Relaxed point defects in Th2As2ZnMgN2 (P-4m2)

Each is one defect in a periodic cell, named by the atoms that it adds and removes. Nearby atoms may have rearranged, and its site needn't be the most stable one. Unless it was free, the lattice is the bulk crystal's, which may come from another functional.

One N vacancy (As16Mg8N15Th16Zn8), relaxed in r2SCAN:
63
Lattice="-8.2279 -8.2279 0 8.2279 -8.2279 0 0 24.6838 9.2247" pbc="T T T"
N 0.042 -12.384 0
N -4.112 -12.34 0
N -2.057 -10.285 0
N -8.186 -8.186 0
N -4.156 -8.186 0
N -0.002 -8.23 0
N 4.116 -8.23 0
N -2.061 -6.171 0.016
N 2.057 -6.171 0
N 6.175 -6.171 0.016
N -4.156 -4.156 0
N -0.002 -4.112 0
N -2.057 -2.057 0
Th 0.002 -10.285 1.143
Th -4.116 -2.057 1.143
Th 0.002 -2.056 1.143
Th 4.112 -2.056 1.143
Th -4.03 -6.171 1.195
Th 0.013 -6.171 1.153
Th 4.101 -6.171 1.153
Th -0.084 2.057 1.195
As -2.057 -4.117 3.019
As 2.057 -4.11 3.014
As -6.171 -0.004 3.014
As -2.057 0.003 3.019
As 2.057 0.019 2.994
As 6.171 0.003 3.019
As -2.057 4.111 3.019
As 2.057 4.095 2.994
Mg 2.057 -2.04 4.597
Zn 0.004 0.01 4.605
Zn 4.11 0.01 4.605
Mg -6.171 2.057 4.611
Mg -2.074 2.057 4.627
Mg 2.057 2.057 4.614
Zn -4.124 4.11 4.62
Zn 0.004 4.103 4.605
Zn 4.11 4.103 4.605
Mg -2.057 6.171 4.612
Mg 2.057 6.154 4.597
Mg 6.171 6.171 4.612
Zn 0.01 8.232 4.62
Zn 4.103 8.232 4.62
Mg -2.04 10.285 4.627
Zn 0.01 12.338 4.62
As -0.004 2.057 6.211
As -4.117 6.171 6.205
As 0.003 6.171 6.205
As 4.111 6.171 6.205
As -4.11 10.285 6.211
As 0.019 10.285 6.231
As 4.095 10.285 6.231
As 0.003 14.399 6.205
Th 2.057 8.144 8.029
Th 2.057 12.426 8.029
Th -2.056 8.23 8.082
Th -6.171 12.329 8.071
Th -2.056 12.34 8.082
Th 6.17 12.34 8.082
Th -2.057 16.458 8.082
Th 2.057 16.469 8.071
N -6.171 14.403 9.209
N 2.057 14.394 9.209
